Relaxed surfaces of In3Te2Se2 (R-3m)

Miller indices refer to the conventional cell with roughly a = 4.1 Å, c = 40.1 Å. A slab's termination, or an adsorbate's site, needn't be the most stable one. Unless it was free, the lattice is the bulk crystal's, which may come from another functional.

A (0001) slab (3 In, 2 Se and 2 Te atoms), relaxed in r2SCAN+rVV10 with the first 3 atoms held:
7
Lattice="4.1489 0 0 -2.0745 3.5931 0 0 0 24.268" pbc="T T F"
Se 2.074 1.198 10.555
In 0 0 12.134
Se 0 2.395 13.713
Te 0 0 7.153
In 0 2.395 8.656
In 2.074 1.198 15.612
Te 0 0 17.115

A (2 1 -3 10) slab (27 In, 18 Se and 18 Te atoms), relaxed in r2SCAN+rVV10 with the first 21 atoms held:
63
Lattice="10.977 0 0 1.5681 13.9795 0 0 0 25.2642" pbc="T T F"
Te 10.193 6.016 11.025
In 7.841 4.442 11.085
In 3.136 0.88 11.347
Se 5.489 2.52 11.264
Se 2.352 13.218 11.43
In 10.977 11.297 11.609
Te 8.625 9.723 11.67
Te 6.273 6.456 12.31
In 3.92 4.881 12.37
Se 1.568 2.96 12.549
In 10.193 1.319 12.632
Se 9.409 13.658 12.715
In 7.057 11.737 12.894
Te 4.704 10.163 12.955
Te 2.352 6.895 13.594
In 10.977 5.321 13.655
Se 8.625 3.4 13.834
In 6.273 1.759 13.917
Se 3.92 0.118 14
Te 11.761 10.602 14.24
In 3.136 12.177 14.179
Te 10.891 3.592 6.719
Te 9.716 9.034 6.887
Se 2.345 12.526 7.049
In 5.347 12.949 7.311
Se 6.299 1.561 7.581
In 8.39 3.182 7.65
In 11.678 10.683 7.832
Te 5.544 9.832 8.145
Te 7.031 5.471 8.448
In 4.92 3.536 8.781
In 0.145 0.237 8.93
Se 2.359 1.786 8.947
In 8.214 10.194 8.919
Se 9.94 12.398 9.098
In 0.746 4.066 9.421
Te 3.137 5.59 9.547
Se 9.307 2.097 10.045
In 6.971 0.474 10.131
Te 1.663 9.406 10.156
In 4.095 10.853 10.324
Se 6.232 12.91 10.378
Se 4.745 3.708 14.886
In 6.882 5.765 14.94
In 2.438 2.165 15.134
Te 9.314 7.213 15.108
Se 0.102 0.542 15.219
Te 7.84 11.028 15.718
In 10.231 12.552 15.843
Se 1.037 4.22 16.166
Se 7.05 0.853 16.317
In 9.264 2.401 16.334
In 2.763 6.424 16.345
In 6.057 13.083 16.483
Te 3.946 11.147 16.816
Te 5.433 6.786 17.119
In 10.276 5.935 17.432
In 2.587 13.436 17.614
Se 3.11 1.078 17.683
In 5.63 3.669 17.954
Se 8.632 4.092 18.215
Te 1.261 7.584 18.377
Te 11.063 13.026 18.545

A (10-11) slab (24 In, 16 Se and 16 Te atoms), relaxed in r2SCAN+rVV10 with the first 22 atoms held:
56
Lattice="8.2978 0 0 -2.0745 13.2804 0 0 0 28.6537" pbc="T T F"
Se 0 2.005 11.799
Se 4.149 2.005 11.799
In 2.074 10.272 12.253
In 6.223 10.272 12.253
In 2.074 3.981 12.822
In 6.223 3.981 12.822
Se 0 12.248 13.276
Se 4.149 12.248 13.276
Te 0 5.592 13.879
Te 4.149 5.592 13.879
In 0 0.648 14.327
In 4.149 0.648 14.327
Te 2.074 8.985 14.775
Te 6.223 8.985 14.775
Se 2.074 2.329 15.377
Se 6.223 2.329 15.377
In 0 10.596 15.831
In 4.149 10.596 15.831
In 0 4.305 16.401
In 4.149 4.305 16.401
Se 2.074 12.572 16.855
Se 6.223 12.572 16.855
Te 1.375 9.227 6.918
Te 5.5 9.657 6.923
In 6.168 12.95 7.116
Se 2.147 1.722 8.418
Se 6.316 1.673 8.428
In -0.671 9.557 8.674
In 3.387 9.678 8.693
In 0.036 3.3 9.403
In 4.136 3.34 9.417
Se 2.212 11.901 10.016
Se 6.4 11.941 9.967
Te 2.053 5.219 10.138
Te 6.225 5.173 10.084
In 2.149 0.304 10.718
In 6.279 0.28 10.732
Te -0.057 8.548 11.194
Te 4.115 8.571 11.154
Te 2.131 6.028 17.459
Te 6.257 6.006 17.5
In 2 0.992 17.935
In 6.168 1.017 17.922
Te 0.021 9.357 18.515
Se -0.138 2.676 18.638
Te 4.147 9.403 18.569
Se 3.972 2.636 18.687
In 6.237 11.237 19.236
In 2.038 11.277 19.251
In 6.985 4.899 19.96
In 2.745 5.019 19.98
Se -0.072 12.854 20.236
Se 4.056 12.904 20.226
In 4.204 1.627 21.538
Te 4.872 4.919 21.73
Te 0.7 5.349 21.736

A (10-14) slab (24 In, 16 Se and 16 Te atoms), relaxed in r2SCAN+rVV10 with the first 22 atoms held:
56
Lattice="8.2978 0 0 0 14.0672 0 0 0 27.8531" pbc="T T F"
In 2.074 5.288 11.624
In 6.223 5.288 11.624
Te 0 7.115 12.236
Te 4.149 7.115 12.236
Te 2.074 10.624 12.239
Te 6.223 10.624 12.239
In 0 12.45 12.851
In 4.149 12.45 12.851
Se 2.074 0.555 13.338
Se 6.223 0.555 13.338
In 0 2.447 13.927
In 4.149 2.447 13.927
Se 2.074 4.34 14.515
Se 6.223 4.34 14.515
In 0 6.512 15.002
In 4.149 6.512 15.002
Te 2.074 8.338 15.614
Te 6.223 8.338 15.614
Te 0 11.847 15.617
Te 4.149 11.847 15.617
In 2.074 13.674 16.229
In 6.223 13.674 16.229
In 0 13.927 7.25
Te 0 10.466 7.812
Se 2.064 2.043 8.019
Se 6.234 2.043 8.019
Te 4.149 9.668 8.028
In 0 3.83 8.601
In 4.149 3.868 8.581
Te 2.062 5.852 8.745
Te 6.236 5.852 8.745
In 2.147 10.761 9.496
In 6.151 10.761 9.496
Se 4.149 13.427 10.246
Se 0 13.557 10.24
In 2.109 1.158 10.567
In 6.189 1.158 10.567
Se 4.149 3.159 11.23
Se 0 3.19 11.259
Se 0 1.736 16.623
Se 4.149 1.705 16.594
In 2.04 3.737 17.286
In 6.258 3.737 17.286
Se 4.149 5.405 17.614
Se 0 5.535 17.607
In 2.002 8.201 18.358
In 6.296 8.201 18.358
Te 2.087 13.11 19.109
Te 6.211 13.11 19.109
In 0 1.026 19.272
In 4.149 1.065 19.252
Se 2.085 2.851 19.835
Se 6.213 2.851 19.835
Te 0 9.294 19.825
Te 4.149 8.496 20.041
In 4.149 5.035 20.603

A (11-26) slab (18 In, 12 Se and 12 Te atoms), relaxed in r2SCAN+rVV10 with the first 16 atoms held:
42
Lattice="7.1861 0 0 2.3954 13.8618 0 0 0 27.2083" pbc="T T F"
In 4.791 5.598 11.58
In 3.593 12.812 11.669
Te 3.593 0.39 12.121
Se 7.186 7.388 12.142
In 2.395 8.895 12.614
Te 5.988 3.537 13.108
Se 4.791 10.401 13.087
In 1.198 4.977 13.56
In 7.186 12.191 13.649
Se 3.593 6.767 14.121
Te 2.395 13.631 14.1
In 5.988 8.274 14.594
Te 2.395 2.916 15.087
Se 8.384 9.781 15.067
In 4.791 4.356 15.539
In 3.593 11.57 15.628
Te 2.712 6.096 6.555
In 4.848 6.691 8.113
Se 7.057 8.137 8.291
In 2.628 10.781 8.478
In 1.169 5.842 8.887
Se 5.436 11.435 9.039
Te 5.957 4.331 9.13
Te 0.095 0.135 9.265
In 7.223 13.039 9.972
Se 3.805 7.934 10.352
In 6.132 9.341 10.538
Te 2.358 4.265 10.966
Se 8.422 10.888 11.269
Se 7.148 6.281 15.939
Te 6.026 12.903 16.242
In 2.251 7.827 16.671
Se 4.579 9.234 16.856
In 1.161 4.129 17.236
Te 5.893 3.172 17.943
Te 2.427 12.837 18.078
Se 2.948 5.733 18.169
In 7.214 11.327 18.322
In 5.755 6.387 18.73
Se 8.513 9.031 18.918
In 3.536 10.477 19.095
Te 5.672 11.072 20.654

A (11-20) slab (18 In, 12 Se and 12 Te atoms), relaxed in r2SCAN+rVV10 with the first 14 atoms held:
42
Lattice="7.1861 0 0 2.3954 13.2263 0 0 0 24.7123" pbc="T T F"
In 0 0 11.319
Se 2.395 1.579 11.319
In 4.791 3.455 11.319
Te 7.186 4.964 11.319
Te 2.395 8.262 11.319
In 4.791 9.771 11.319
Se 7.186 11.647 11.319
In 3.593 0 13.393
Se 5.988 1.579 13.393
In 1.198 3.455 13.393
Te 3.593 4.964 13.393
Te 5.988 8.262 13.393
In 8.384 9.771 13.393
Se 3.593 11.647 13.393
Te 6.991 4.169 6.473
Te 2.59 9.058 6.473
In 0 0 6.955
Se 2.623 1.7 7.465
Se 6.959 11.526 7.465
In 4.703 3.316 7.634
In 4.878 9.91 7.634
In 1.122 3.625 8.942
In 8.46 9.601 8.942
In 3.593 0 9.323
Te 3.502 5.18 9.289
Te 6.08 8.046 9.289
Se 5.969 1.558 9.41
Se 3.613 11.668 9.41
Se 2.376 1.558 15.302
Se 7.206 11.668 15.302
In 0 0 15.389
Te 7.095 5.18 15.423
Te 2.487 8.046 15.423
In 4.715 3.625 15.77
In 4.867 9.601 15.77
In 1.11 3.316 17.078
In 8.471 9.91 17.078
Se 6.216 1.7 17.248
Se 3.366 11.526 17.248
In 3.593 0 17.758
Te 3.398 4.169 18.239
Te 6.183 9.058 18.239

A (10-11) slab (12 In, 8 Se and 8 Te atoms), relaxed in r2SCAN+rVV10 with the first 10 atoms held:
28
Lattice="4.1489 0 0 -2.0745 13.2804 0 0 0 28.206" pbc="T T F"
Se 0 2.005 11.799
In 2.074 10.272 12.253
In 2.074 3.981 12.822
Se 0 12.248 13.276
Te 0 5.592 13.879
In 0 0.648 14.327
Te 2.074 8.985 14.775
Se 2.074 2.329 15.377
In 0 10.596 15.831
In 0 4.305 16.401
Te 2.074 9.484 6.849
In 2.074 13.007 7.158
Se 2.074 1.683 8.384
In 0 9.632 8.648
In 0 3.344 9.441
Se 2.074 11.942 9.93
Te 2.074 5.206 10.067
In 2.074 0.287 10.779
Te 0 8.553 11.174
Se 2.074 12.549 16.681
Te 2.074 6.102 17.331
In 2.074 1.154 17.953
Te 0 9.405 18.497
Se 0 2.742 18.592
In 2.074 11.34 19.16
In 2.074 5.544 20.017
Se 0 12.908 20.1
Te 0 5.687 21.727
